Relaxed crystal structures

CsCdCl3 (Pm-3m), relaxed in r2SCAN:
{"group": "Pm-3m", "cell": {"a": 5.258}, "sites": [["Cs", "1a", 0, 0, 0], ["Cd", "1b", 0.5, 0.5, 0.5], ["Cl", "3c", 0, 0.5, 0.5]]}

CsCdBr3 (Pm-3m), relaxed in r2SCAN:
{"group": "Pm-3m", "cell": {"a": 5.542}, "sites": [["Cs", "1a", 0, 0, 0], ["Cd", "1b", 0.5, 0.5, 0.5], ["Br", "3c", 0, 0.5, 0.5]]}

Cs2CdCl4 (I4/mmm), relaxed in r2SCAN:
{"group": "I4/mmm", "cell": {"a": 5.288, "c": 17.014}, "sites": [["Cs", "4e", 0, 0, 0.3584], ["Cd", "2a", 0, 0, 0], ["Cl", "4c", 0, 0.5, 0], ["Cl", "4e", 0, 0, 0.1531]]}

Cs2CdGeBr6 (P4mm), relaxed in r2SCAN:
{"group": "P4mm", "cell": {"a": 7.845, "c": 5.624}, "sites": [["Cs", "2c", 0.5, 0, 0.51], ["Cd", "1a", 0, 0, 0.0171], ["Ge", "1b", 0.5, 0.5, 0.0376], ["Br", "4d", 0.2491, 0.2491, 1.0065], ["Br", "1a", 0, 0, 0.5136], ["Br", "1b", 0.5, 0.5, 0.4816]]}

Cs2CdGeI6 (Pm), relaxed in r2SCAN:
{"group": "Pm", "cell": {"a": 8.436, "b": 8.42, "c": 6.074, "beta": 89.55}, "sites": [["Cs", "1a", 0.503, 0, 0.503], ["Cs", "1b", 0.0136, 0.5, 0.5027], ["Cd", "1a", 0.0221, 0, 0.031], ["Ge", "1b", 0.5261, 0.5, 0.047], ["I", "2c", 0.7574, 0.2479, -0.001], ["I", "2c", 0.2568, 0.2527, -0.004], ["I", "1a", 1.0007, 0, 0.5134], ["I", "1b", 0.514, 0.5, 0.4913]]}

Cs2CdGeI6 (R3m), relaxed in r2SCAN:
{"group": "R3m", "cell": {"a": 8.453, "c": 20.819}, "sites": [["Cs", "3a", 0, 0, 0.251], ["Cs", "3a", 0, 0, 0.7516], ["Cd", "3a", 0, 0, 0.0138], ["Ge", "3a", 0, 0, 0.5136], ["I", "9b", 0.1701, -0.1701, 0.0832], ["I", "9b", -0.1657, 0.1657, -0.0823]]}

Cs2CdGeCl6 (Fm-3m), relaxed in r2SCAN:
{"group": "Fm-3m", "cell": {"a": 10.552}, "sites": [["Cs", "8c", 0.25, 0.25, 0.25], ["Cd", "4a", 0, 0, 0], ["Ge", "4b", 0.5, 0.5, 0.5], ["Cl", "24e", 0.2495, 0, 0]]}

Cs2CdGeI6 (Amm2), relaxed in r2SCAN:
{"group": "Amm2", "cell": {"a": 11.814, "b": 8.51, "c": 8.648}, "sites": [["Cs", "4c", 0.2425, 0, 0.5], ["Cd", "2a", 0, 0, 0.0154], ["Ge", "2b", 0.5, 0, 0.0407], ["I", "4c", 0.2485, 0, -0.0111], ["I", "4d", 0, 0.2522, 0.2519], ["I", "4e", 0.5, 0.2429, 0.2445]]}

CsLuCdTe3 (Cmcm), relaxed in r2SCAN:
{"group": "Cmcm", "cell": {"a": 4.475, "b": 17.117, "c": 11.757}, "sites": [["Cs", "4c", 0, 0.7494, 0.25], ["Lu", "4a", 0, 0, 0], ["Cd", "4c", 0, 0.4598, 0.25], ["Te", "8f", 0, 0.3803, 0.0433], ["Te", "4c", 0, 0.0628, 0.25]]}

CsCdBr3 (P63/mmc), relaxed in r2SCAN:
{"group": "P6_3/mmc", "cell": {"a": 7.762, "c": 6.763}, "sites": [["Cs", "2d", "1/3", "2/3", 0.75], ["Cd", "2a", 0, 0, 0], ["Br", "6h", 0.1649, 0.3298, 0.25]]}
